Relaxed crystal structures

RbTl(SeO4)2 (P321), relaxed in r2SCAN:
{"group": "P321", "cell": {"a": 5.082, "c": 9.002}, "sites": [["Rb", "1a", 0, 0, 0], ["Tl", "1b", 0, 0, 0.5], ["Se", "2d", "1/3", "2/3", 0.2758], ["O", "2d", "1/3", "2/3", 0.096], ["O", "6g", 0.0336, 0.6833, 0.3368]]}

RbNbO2Cl2 (Amm2), relaxed in r2SCAN:
{"group": "Amm2", "cell": {"a": 8.481, "b": 5.561, "c": 5.608}, "sites": [["Rb", "2b", 0.5, 0, 0.51], ["Nb", "2a", 0, 0, 0.0601], ["O", "4d", 0, 0.249, 0.2658], ["Cl", "4c", 0.2925, 0, 0.0095]]}

Rb2NbOCl5 (I4mm), relaxed in r2SCAN:
{"group": "I4mm", "cell": {"a": 6.975, "c": 10.284}, "sites": [["Rb", "4b", 0, 0.5, 0.25], ["Nb", "2a", 0, 0, 0.0198], ["O", "2a", 0, 0, 0.1871], ["Cl", "2a", 0, 0, 0.7631], ["Cl", "8c", 0.2442, 0.2442, 0.9977]]}

RbVO2F2 (Amm2), relaxed in r2SCAN:
{"group": "Amm2", "cell": {"a": 6.233, "b": 5.291, "c": 5.434}, "sites": [["Rb", "2b", 0.5, 0, 0.505], ["V", "2a", 0, 0, 0.0595], ["O", "4d", 0, 0.2445, 0.2444], ["F", "4c", 0.2931, 0, -0.0108]]}

RbTl2(IO3)2I (Cm), relaxed in r2SCAN:
{"group": "Cm", "cell": {"a": 6.472, "b": 6.343, "c": 13.635, "beta": 95.15}, "sites": [["Rb", "2a", 0.617, 0, 0.189], ["Tl", "2a", 0.4955, 0, 0.8561], ["Tl", "2a", 0.6783, 0, 0.5236], ["I", "2a", 0.0712, 0, 0.0176], ["I", "2a", 0.1357, 0, 0.3553], ["I", "2a", 0.2017, 0, 0.629], ["O", "2a", 1.0885, 0, 0.8857], ["O", "4b", 0.8942, 0.22, 0.0293], ["O", "2a", 0.1534, 0, 0.2234], ["O", "4b", 0.9575, 0.2195, 0.3641]]}

RbNbO2Br2 (Amm2), relaxed in r2SCAN:
{"group": "Amm2", "cell": {"a": 9.138, "b": 5.594, "c": 5.646}, "sites": [["Rb", "2b", 0.5, 0, 0.51], ["Nb", "2a", 0, 0, 0.0658], ["O", "4d", 0, 0.2474, 0.2694], ["Br", "4c", 0.288, 0, 0.0095]]}

RbNbMoO6 (R3m), relaxed in r2SCAN:
{"group": "R3m", "cell": {"a": 5.623, "c": 13.904}, "sites": [["Rb", "3a", 0, 0, 0.758], ["Mo", "3a", 0, 0, 0.0166], ["Nb", "3a", 0, 0, 0.5207], ["O", "9b", 0.1609, 0.3218, 0.0781], ["O", "9b", 0.8335, 0.667, 0.917]]}

RbNbMoO6 (Cm), relaxed in r2SCAN:
{"group": "Cm", "cell": {"a": 18.601, "b": 3.754, "c": 3.954, "beta": 93.57}, "sites": [["Rb", "2a", 0.25, 0.5, 0.5], ["Mo", "2a", 0.0611, 0, -0.0333], ["Nb", "2a", 0.9098, 0.5, 0.0624], ["O", "2a", 0.1529, 0, 0.0614], ["O", "2a", 0.0564, 0, 0.5304], ["O", "2a", 0.042, 0.5, 0.0351], ["O", "2a", 0.8139, 0.5, 0.0062], ["O", "2a", 0.9187, 0.5, 0.5307], ["O", "2a", 0.9467, 0, 0.0247]]}

RbMoO3Cl (Cm), relaxed in r2SCAN:
{"group": "Cm", "cell": {"a": 5.53, "b": 5.495, "c": 7.414, "beta": 91.59}, "sites": [["Rb", "2a", 0.51, 0, 0.432], ["Mo", "2a", 0.9566, 0, 0.0216], ["O", "4b", 0.2566, 0.2525, 1.001], ["O", "2a", 0.0226, 0, 0.253], ["Cl", "2a", 0.0188, 0, 0.6822]]}

RbNbMoO6 (R3m), relaxed in PBE:
{"group": "R3m", "cell": {"a": 5.68, "c": 14.065}, "sites": [["Rb", "3a", 0, 0, 0.758], ["Mo", "3a", 0, 0, 0.0163], ["Nb", "3a", 0, 0, 0.5209], ["O", "9b", 0.1602, 0.3204, 0.077], ["O", "9b", 0.8326, 0.6652, 0.9162]]}
